Relaxed surfaces of Ti3CO2 (Fddd)

Miller indices refer to the conventional cell with roughly a = 6.1 Å, b = 8.6 Å, c = 18.3 Å. A slab's termination, or an adsorbate's site, needn't be the most stable one. Unless it was free, the lattice is the bulk crystal's, which may come from another functional.

A (010) slab (12 C, 24 O and 36 Ti atoms), relaxed in r2SCAN:
72
Lattice="6.1026 0 0 -3.0513 9.084 0 0 0 25.6232" pbc="T T F"
C 0.784 5.305 7.213
C 0.741 8.322 7.213
O 0.73 2.278 7.442
O 3.847 2.264 7.442
O 3.847 5.271 7.46
Ti -0.624 6.814 7.531
Ti 2.15 6.812 7.531
O -2.321 8.355 7.46
Ti 5.209 0.629 7.587
Ti 2.339 0.678 7.568
Ti -0.632 3.913 7.587
Ti 2.238 3.864 7.568
Ti 0.783 5.24 9.448
Ti 0.743 8.386 9.448
C 2.289 0.739 9.585
O 5.341 0.809 9.636
Ti 0.897 2.27 9.56
Ti 3.679 2.272 9.56
O -0.764 3.733 9.636
C 2.288 3.803 9.585
O -0.749 6.805 9.608
O 2.275 6.821 9.608
Ti 3.76 5.237 9.663
Ti -2.234 8.389 9.663
Ti 2.225 0.686 11.64
Ti 2.352 3.856 11.64
O 0.769 2.282 11.742
O 3.808 2.261 11.742
O 0.766 5.32 11.731
C 3.809 5.3 11.735
Ti -0.9 6.811 11.743
Ti 2.426 6.815 11.743
C -2.284 8.326 11.735
O 0.759 8.307 11.731
Ti 5.404 0.689 11.829
Ti -0.827 3.853 11.829
Ti 3.878 5.231 13.794
Ti -2.353 8.395 13.794
O 2.292 0.778 13.892
C 5.335 0.758 13.888
Ti 0.626 2.269 13.88
Ti 3.951 2.273 13.88
C -0.758 3.784 13.888
O 2.285 3.765 13.892
O -0.757 6.824 13.881
O 2.283 6.803 13.881
Ti 0.7 5.228 13.983
Ti 0.826 8.398 13.983
Ti 5.285 0.695 15.96
O 0.776 2.263 16.016
O 3.801 2.279 16.016
Ti -0.708 3.847 15.96
C 0.764 5.281 16.038
O 3.815 5.351 15.987
O -2.289 8.275 15.987
C 0.762 8.345 16.038
Ti -0.628 6.812 16.063
Ti 2.154 6.814 16.063
Ti 2.308 0.698 16.175
Ti 2.269 3.844 16.175
Ti 3.683 5.171 18.036
Ti -2.157 8.455 18.036
Ti 0.901 2.272 18.093
Ti 3.676 2.27 18.093
Ti 0.813 5.22 18.055
Ti 0.713 8.406 18.055
O 5.373 0.729 18.163
O -0.796 3.813 18.163
O -0.796 6.82 18.181
O 2.321 6.806 18.181
C 2.31 0.763 18.41
C 2.267 3.78 18.41

A (103) slab (20 C, 40 O and 60 Ti atoms), relaxed in r2SCAN:
120
Lattice="8.5943 0 0 0 12.8963 0 0 0 23.4917" pbc="T T F"
C 7.539 1.081 7.228
C 3.221 5.387 7.239
C 5.353 7.529 7.228
C 1.076 11.836 7.239
O 5.345 3.175 7.444
O 7.529 5.386 7.404
O 7.547 9.624 7.444
O 5.362 11.834 7.404
Ti 0.98 0.973 7.546
O 3.246 1.089 7.492
O 1.122 3.228 7.468
Ti 3.318 7.421 7.546
O 1.051 7.537 7.492
O 3.175 9.676 7.468
Ti 5.548 1.037 7.593
Ti 7.523 3.132 7.572
Ti 3.251 3.403 7.603
Ti 1.173 5.427 7.587
Ti 5.288 5.464 7.559
Ti 7.344 7.485 7.593
Ti 5.369 9.58 7.572
Ti 1.047 9.851 7.603
Ti 3.124 11.875 7.587
Ti 7.603 11.912 7.559
Ti 7.504 1.117 9.462
Ti 3.176 5.348 9.474
Ti 5.387 7.565 9.462
Ti 1.121 11.797 9.474
O 5.36 1.047 9.639
O 1.07 1.079 9.626
O 3.215 3.179 9.627
C 7.52 3.203 9.58
Ti 0.989 3.316 9.589
Ti 7.606 5.279 9.564
C 1.087 5.367 9.596
O 5.368 5.397 9.649
O 3.228 7.527 9.626
O 7.532 7.495 9.639
O 1.082 9.627 9.627
C 5.371 9.651 9.58
Ti 3.308 9.765 9.589
Ti 5.286 11.727 9.564
C 3.21 11.815 9.596
O 7.523 11.845 9.649
Ti 3.223 0.964 9.671
Ti 5.444 3.222 9.654
Ti 1.074 7.413 9.671
Ti 7.447 9.67 9.654
Ti 7.435 3.189 11.624
Ti 1.086 5.436 11.639
Ti 5.456 9.637 11.624
Ti 3.211 11.885 11.639
O 7.528 1.039 11.723
Ti 5.285 1.143 11.744
Ti 3.309 3.09 11.748
C 5.374 3.191 11.741
O 3.225 5.348 11.725
O 5.364 7.487 11.723
Ti 7.607 7.591 11.744
Ti 0.988 9.538 11.748
C 7.518 9.639 11.741
O 1.072 11.797 11.725
C 3.22 1.042 11.751
O 1.067 3.194 11.769
O 7.522 5.333 11.766
C 1.077 7.49 11.751
O 3.23 9.642 11.769
O 5.369 11.781 11.766
Ti 1.159 1.044 11.867
Ti 5.383 5.245 11.853
Ti 3.138 7.492 11.867
Ti 7.508 11.693 11.853
Ti 3.15 1.011 13.837
Ti 5.371 3.268 13.821
O 1.071 5.284 13.842
Ti 1.147 7.459 13.837
Ti 7.521 9.717 13.821
O 3.226 11.733 13.842
Ti 7.605 0.916 13.903
C 1.074 1.03 13.912
O 5.379 1.054 13.864
O 3.234 3.186 13.853
O 7.525 3.154 13.866
C 5.385 5.314 13.895
Ti 3.309 5.402 13.928
Ti 5.287 7.365 13.903
C 3.223 7.478 13.912
O 7.513 7.502 13.864
O 1.063 9.634 13.853
O 5.367 9.602 13.866
C 7.507 11.762 13.895
Ti 0.989 11.85 13.928
Ti 1.09 3.116 14.03
Ti 7.474 5.333 14.018
Ti 3.207 9.564 14.03
Ti 5.418 11.781 14.018
Ti 5.344 0.83 15.888
Ti 1.072 1.101 15.92
Ti 3.046 3.196 15.899
Ti 7.615 3.26 15.946
Ti 0.991 5.217 15.932
Ti 5.47 5.254 15.905
Ti 7.548 7.278 15.888
Ti 3.225 7.549 15.92
Ti 1.251 9.644 15.899
Ti 5.277 9.708 15.946
Ti 3.306 11.666 15.932
Ti 7.421 11.702 15.905
O 7.473 1.005 16.024
O 3.249 1.057 16.048
O 5.348 3.144 16
O 1.048 7.506 16.048
O 5.419 7.453 16.024
O 7.543 9.592 16
O 3.232 5.295 16.088
O 1.065 11.743 16.088
C 1.055 3.152 16.264
C 7.518 5.294 16.253
C 3.242 9.6 16.264
C 5.373 11.742 16.253

A (102) slab (20 C, 40 O and 60 Ti atoms), relaxed in r2SCAN:
120
Lattice="8.5943 0 0 4.2972 10.9436 0 0 0 27.3845" pbc="T T F"
Ti 5.266 2.386 7.45
O 3.358 2.425 7.493
C 5.401 0.43 7.652
O 0.996 0.373 7.882
Ti 3.291 0.426 7.927
Ti 7.457 0.393 8.012
C 7.525 9.318 8.02
O 11.838 9.257 8.113
Ti 5.489 9.407 8.344
Ti 9.59 9.437 8.346
O 5.435 7.278 8.665
O 9.636 7.253 8.657
C 3.247 5.216 8.824
Ti 3.23 7.257 8.782
Ti 7.556 7.466 8.768
Ti 5.27 5.2 9.134
O 7.571 5.255 9.143
Ti 9.857 5.232 9.193
Ti 3.262 3.235 9.269
C 5.366 3.097 9.364
Ti 7.462 3.246 9.486
O 9.694 3.17 9.503
Ti 5.393 1.025 9.784
Ti 1.076 0.934 9.943
O 3.234 0.967 9.921
O 7.541 1.019 9.918
Ti 7.465 9.75 10.208
C 5.373 9.82 10.319
Ti 11.873 9.755 10.283
O 9.639 9.84 10.38
C 3.217 7.7 10.746
O 7.512 7.674 10.787
Ti 9.749 7.71 10.838
Ti 5.275 7.785 10.751
Ti 3.215 5.617 11.025
O 5.364 5.599 11.177
O 9.664 5.582 11.216
Ti 7.505 5.53 11.294
Ti 5.436 3.462 11.424
C 7.503 3.487 11.533
Ti 9.568 3.403 11.59
O 3.215 3.509 11.566
Ti 7.601 1.48 11.94
C 1.064 1.396 11.978
O 5.365 1.387 11.988
Ti 3.127 1.422 12.072
Ti 5.371 10.316 12.312
O 7.505 10.219 12.415
Ti 9.667 10.136 12.532
O 11.819 10.223 12.451
Ti 11.718 8.081 12.751
Ti 7.598 7.999 12.881
O 5.355 8.137 12.877
C 9.659 8.107 12.863
O 3.209 5.998 13.29
C 7.508 5.998 13.299
Ti 9.57 6.099 13.275
Ti 5.444 6.02 13.375
Ti 7.492 3.959 13.577
O 5.352 3.886 13.65
O 9.649 3.905 13.734
Ti 3.195 3.833 13.808
Ti 1.147 1.771 14.01
Ti 5.272 1.692 14.11
C 3.211 1.793 14.085
O 7.506 1.793 14.095
O 5.355 10.598 14.508
C 9.659 10.628 14.522
Ti 7.598 10.735 14.504
Ti 11.718 10.653 14.633
O 11.819 8.511 14.934
Ti 9.667 8.599 14.852
O 7.505 8.515 14.969
Ti 5.371 8.419 15.072
Ti 7.424 6.369 15.313
Ti 3.303 6.311 15.444
C 5.361 6.395 15.406
O 9.662 6.404 15.397
O 7.513 4.282 15.819
Ti 5.27 4.388 15.795
C 3.205 4.304 15.852
Ti 9.733 4.33 15.961
Ti 3.208 2.261 16.091
O 1.066 2.192 16.208
O 5.367 2.209 16.169
Ti 7.512 2.174 16.359
Ti 5.452 0.081 16.546
Ti 0.978 0.006 16.633
O 3.215 0.117 16.597
C 7.514 0.091 16.638
O 9.639 8.895 17.005
C 5.373 8.915 17.065
Ti 11.873 8.98 17.101
Ti 7.465 8.985 17.177
Ti 5.373 6.857 17.441
O 3.244 6.772 17.467
O 7.531 6.824 17.463
Ti 9.69 6.766 17.601
Ti 3.164 4.545 17.899
O 5.397 4.622 17.882
C 9.663 4.694 18.021
Ti 7.559 4.556 18.115
O 3.274 2.536 18.242
Ti 5.56 2.559 18.192
Ti 9.567 2.592 18.25
Ti 3.259 0.325 18.616
Ti 7.527 0.534 18.603
C 7.544 2.575 18.561
O 1.138 0.513 18.72
O 5.339 0.538 18.728
Ti 5.489 9.328 19.04
Ti 9.59 9.298 19.038
O 11.838 9.477 19.272
Ti 3.16 7.398 19.372
C 7.525 9.417 19.365
O 5.293 7.418 19.503
Ti 7.588 7.365 19.458
C 9.698 7.361 19.732
O 7.655 5.366 19.891
Ti 9.563 5.405 19.935
